Relaxed surfaces of NC21 (P-1)

Miller indices refer to the conventional cell with roughly a = 8.8 Å, b = 13.0 Å, c = 6.1 Å, alpha = 117.1°, beta = 43.7°, gamma = 93.0°. A slab's termination, or an adsorbate's site, needn't be the most stable one. Unless it was free, the lattice is the bulk crystal's, which may come from another functional.

A (001) slab (168 C and 8 N atoms), relaxed in r2SCAN+rVV10:
176
Lattice="8.8243 0 0 -0.6879 12.9408 0 0 0 23.0398" pbc="T T F"
C 3.734 0.179 6.502
C 7.488 0.369 6.503
C 6.129 0.759 6.499
C 1.011 0.949 6.501
N 8.489 1.361 6.497
C 3.392 1.541 6.497
C 2.031 1.927 6.496
C 5.774 2.132 6.495
C 4.421 2.523 6.494
C 8.153 2.715 6.497
C 6.801 3.107 6.495
C 1.704 3.306 6.495
C 0.34 3.69 6.495
C 4.081 3.897 6.495
C 2.718 4.282 6.496
C 6.46 4.488 6.497
C 5.099 4.878 6.498
C -0.001 5.07 6.498
C 7.47 5.473 6.499
C 2.378 5.663 6.501
C 1.018 6.051 6.502
C 4.756 6.257 6.503
C 3.391 6.645 6.504
C 7.13 6.851 6.504
C 5.77 7.239 6.506
C 0.677 7.429 6.507
C 8.149 7.832 6.507
C 3.049 8.024 6.512
C 1.687 8.415 6.511
C 5.43 8.62 6.512
C 4.066 9.005 6.515
C 7.808 9.212 6.512
C 6.445 9.596 6.513
C 1.347 9.796 6.514
C -0.005 10.188 6.516
C 3.727 10.38 6.514
C 2.374 10.772 6.512
C 6.117 10.976 6.511
C 4.756 11.363 6.509
N -0.34 11.542 6.522
C 7.137 11.955 6.511
C 2.02 12.144 6.507
C 0.661 12.535 6.508
C 4.415 12.725 6.503
C 3.762 0.027 9.836
C 2.411 0.419 9.837
C 6.137 0.618 9.84
C 4.774 1.003 9.84
C 8.515 1.209 9.839
C 7.152 1.595 9.842
C 2.07 1.799 9.842
C 0.708 2.19 9.843
C 4.433 2.382 9.847
C 3.08 2.785 9.846
C 6.811 2.975 9.85
C 7.479 10.431 9.85
C 2.41 10.62 9.847
C 1.051 11.012 9.844
C 4.757 11.2 9.843
N 3.41 11.614 9.829
C 7.138 11.793 9.843
C 5.777 12.18 9.841
C 0.696 12.383 9.839
C -0.658 12.775 9.838
C 5.452 3.363 9.852
C 0.366 3.569 9.852
C 7.826 3.957 9.854
C 2.74 4.163 9.853
C 1.38 4.551 9.856
C 5.112 4.741 9.859
C 3.759 5.144 9.858
C 7.483 5.336 9.862
C 6.122 5.727 9.863
C 1.04 5.932 9.863
C -0.323 6.317 9.866
C 3.418 6.524 9.864
C 2.055 6.908 9.863
C 5.781 7.107 9.866
C 4.429 7.5 9.867
C 8.161 7.692 9.864
C 6.808 8.084 9.862
C 1.727 8.287 9.861
C 0.366 8.674 9.858
N 4.094 8.853 9.873
C 2.747 9.267 9.859
C 6.453 9.455 9.856
C 5.094 9.847 9.855
C 0.025 10.036 9.85
C 7.524 0.056 13.181
C 2.431 0.246 13.184
C 1.072 0.634 13.187
C 4.81 0.84 13.186
C 3.445 1.228 13.188
C 7.184 1.434 13.188
C 5.824 1.822 13.19
C 0.731 2.012 13.194
C 8.203 2.415 13.193
C 3.103 2.607 13.197
C 1.741 2.998 13.198
C 5.484 3.203 13.198
C 4.121 3.588 13.201
C 7.862 3.795 13.2
C 6.499 4.179 13.2
C 1.401 4.378 13.203
C 0.049 4.77 13.204
C 3.781 4.963 13.202
C 2.427 5.355 13.201
C 6.171 5.558 13.199
C 4.81 5.945 13.197
N -0.287 6.124 13.21
C 7.191 6.538 13.196
C 2.073 6.726 13.196
C 0.713 7.117 13.193
C 4.469 7.307 13.19
C 3.099 7.702 13.19
C 6.854 7.891 13.185
C 5.495 8.283 13.184
C 0.377 8.471 13.181
N 7.854 8.885 13.167
C 2.757 9.064 13.182
C 1.396 9.451 13.179
C 5.14 9.654 13.178
C 3.787 10.046 13.175
C 7.518 10.238 13.173
C 6.167 10.631 13.174
C 1.069 10.829 13.177
C -0.294 11.214 13.176
C 3.447 11.421 13.174
C 2.083 11.806 13.177
C 5.826 12.011 13.177
C 4.465 12.402 13.178
C -0.635 12.594 13.181
C 6.176 0.31 16.543
C 1.093 0.515 16.544
C 8.554 0.9 16.544
C 3.471 1.107 16.545
C 2.108 1.491 16.545
C 5.835 1.69 16.545
C 4.483 2.082 16.543
C 8.215 2.274 16.545
C 6.861 2.665 16.544
C 1.78 2.87 16.544
C 0.419 3.256 16.543
N 4.147 3.437 16.542
C 2.8 3.849 16.539
C 6.507 4.038 16.541
C 5.147 4.428 16.537
C 0.078 4.618 16.538
C 7.533 5.013 16.537
C 2.463 5.203 16.532
C 1.104 5.594 16.533
C 4.811 5.783 16.529
N 3.464 6.196 16.518
C 7.192 6.375 16.531
C 5.831 6.762 16.529
C 0.749 6.966 16.528
C 8.221 7.358 16.526
C 3.128 7.55 16.523
C 1.776 7.942 16.526
C 5.503 8.142 16.527
C 4.14 8.526 16.528
C 7.881 8.733 16.525
C 6.518 9.118 16.527
C 1.436 9.323 16.529
C 0.074 9.714 16.528
C 3.799 9.906 16.533
C 2.446 10.309 16.532
C 6.178 10.499 16.534
C 4.818 10.887 16.536
C -0.268 11.093 16.535
C 7.192 11.481 16.537
C 2.105 11.687 16.538
C 0.746 12.075 16.539
C 4.478 12.265 16.541
C 3.124 12.668 16.542
C 6.849 12.86 16.542
